Relaxed surfaces of AlMgSiP3 (C222)

Miller indices refer to the conventional cell with roughly a = 15.9 Å, b = 5.6 Å, c = 5.6 Å. A slab's termination, or an adsorbate's site, needn't be the most stable one. Unless it was free, the lattice is the bulk crystal's, which may come from another functional.

A (011) slab (12 Al, 12 Mg, 36 P and 12 Si atoms), relaxed in r2SCAN:
72
Lattice="7.9045 0 0 0 15.9288 0 0 0 24.4977" pbc="T T F"
P 1.984 4.138 6.853
P 2.169 14.817 7.025
P 6.256 9.1 7.152
P 6.363 3.783 7.341
P 2.004 9.358 7.26
P 6.105 14.411 7.303
Mg 4.199 5.078 7.502
Mg 4.221 10.471 7.572
Al 4.166 15.67 7.744
Si 0.291 4.995 7.794
Si 0.083 10.227 7.804
Al 0.175 15.665 7.816
Mg 2.178 2.832 9.036
P 0.109 12.047 9.054
Mg 2.244 13.365 9.087
P 0.242 6.7 9.223
Al 2.224 8.035 9.212
P 4.269 1.454 9.296
Si 6.147 2.724 9.314
Al 6.132 8.024 9.276
Si 6.144 13.332 9.294
P 0.13 1.451 9.414
P 4.171 6.671 9.386
P 4.323 12.024 9.48
P 6.08 4.073 11.137
P 2.394 9.336 11.214
Mg 0.358 10.767 11.234
P 6.242 14.667 11.158
Al 0.317 0.062 11.332
Al 4.222 0.062 11.285
P 2.454 3.99 11.318
Mg 0.339 5.299 11.302
Si 4.245 5.381 11.283
P 6.151 9.405 11.255
Si 4.244 10.667 11.311
P 2.248 14.607 11.313
P 0.458 1.441 13.242
Si 2.364 2.702 13.187
P 4.361 6.642 13.184
Al 2.387 8.026 13.213
Al 6.292 8.027 13.165
P 4.155 11.954 13.18
Si 2.364 13.345 13.215
Mg 6.27 13.263 13.196
P 4.215 1.372 13.284
Mg 6.251 2.802 13.264
P 0.366 6.702 13.339
P 0.528 12.038 13.36
P 2.286 4.059 15.018
P 6.479 9.415 15.083
P 2.438 14.635 15.111
Al 0.477 0.06 15.222
Si 0.465 5.368 15.203
P 2.339 9.418 15.202
Si 0.462 10.688 15.184
Al 4.384 0.07 15.285
P 6.367 14.664 15.274
P 6.499 4.083 15.443
Mg 4.365 5.4 15.411
Mg 4.431 10.797 15.462
Si 6.525 2.263 16.694
Al 6.433 7.701 16.681
Si 6.318 12.959 16.704
Al 2.443 7.706 16.753
Mg 2.387 2.506 16.925
Mg 2.409 13.042 16.996
P 4.605 1.394 17.238
P 0.503 6.446 17.194
P 0.245 11.747 17.157
P 0.352 1.135 17.346
P 4.44 6.853 17.472
P 4.625 12.103 17.645

A (310) slab (6 Al, 6 Mg, 18 P and 6 Si atoms), relaxed in r2SCAN with the first 12 atoms held:
36
Lattice="5.6952 0 0 0 11.447 0 0 0 23.973" pbc="T T F"
P 4.052 1.422 11.045
Mg 0 3.284 10.998
P 4.223 5.288 10.974
Al 0 7.146 11.045
P 4.223 9.004 11.116
Mg 0 11.007 11.092
P 1.472 7.157 12.904
Si 2.848 8.982 12.94
Si 2.848 1.372 12.963
P 1.472 3.196 12.999
Al 2.848 5.177 12.952
P 1.643 10.9 12.952
P 3.816 5.358 7.076
P 4.123 9.216 7.107
P 4.07 1.452 7.255
Mg 5.443 7.173 7.435
Mg 5.406 3.524 7.513
Al 5.314 11.033 7.753
Si 2.846 1.506 9.094
P 1.622 3.413 9.098
Si 2.909 5.308 9.076
Al 2.896 9.088 9.08
P 1.518 11.085 9.075
P 1.501 7.126 9.179
P 4.271 1.333 14.771
P 4.096 8.906 14.823
Al 0.031 3.209 14.915
P 4.261 5.097 14.896
Mg 0.103 7.069 15.033
Mg 0.095 10.773 14.972
Si 2.519 5.101 16.249
Al 2.514 1.252 16.3
Si 2.485 8.902 16.312
P 1.399 3.275 16.924
P 1.663 6.975 17.12
P 1.54 10.71 17.143

A (401) slab (8 Al, 8 Mg, 24 P and 8 Si atoms), relaxed in r2SCAN with the first 18 atoms held:
48
Lattice="5.4814 0 0 -2.7407 13.8987 0 0 0 26.9635" pbc="T T F"
Al 2.741 11.669 11.114
P 1.285 9.772 11.427
Mg 2.741 7.776 11.711
P 1.37 5.706 11.804
Si 2.741 3.949 12.215
P 1.456 2.08 12.488
Al 2.741 0.104 12.745
P -1.285 12.026 13.003
Si 0 10.156 13.276
P -1.37 8.4 13.687
Mg 0 6.33 13.78
P 4.026 4.334 14.064
Al 0 2.437 14.377
P 4.026 0.54 14.691
Mg 2.741 12.443 14.975
P 1.37 10.374 15.067
Si 2.741 8.617 15.478
P 1.456 6.748 15.751
P 1.401 9.132 7.481
P 1.937 13.876 7.533
Mg 2.502 11.356 7.571
P 0.997 5.288 7.988
Al 2.328 7.218 8.319
P 1.165 0.82 8.364
Mg 2.257 3.216 8.493
Si 0.149 13.33 9.062
P -1.154 11.417 9.237
Al 0.081 9.396 9.365
P -1.251 7.418 9.733
Si -0.027 5.495 9.948
P 4.027 3.714 10.326
Mg 0.024 1.685 10.465
P 1.374 13.611 10.954
Al 2.745 4.744 15.982
P 1.422 2.803 16.294
Si 2.796 1.02 16.55
P -1.273 13.093 16.991
Mg 0.093 11.007 17.154
P -1.419 9.008 17.278
Al -0.05 7.097 17.623
P 4.026 5.21 17.985
Si 2.422 13.183 18.237
Mg 0.042 3.199 18.318
P 3.964 1.125 18.513
Si 2.003 5.481 18.911
Al 2.43 9.307 18.859
P 1.554 11.434 19.234
P 1.237 7.449 19.638
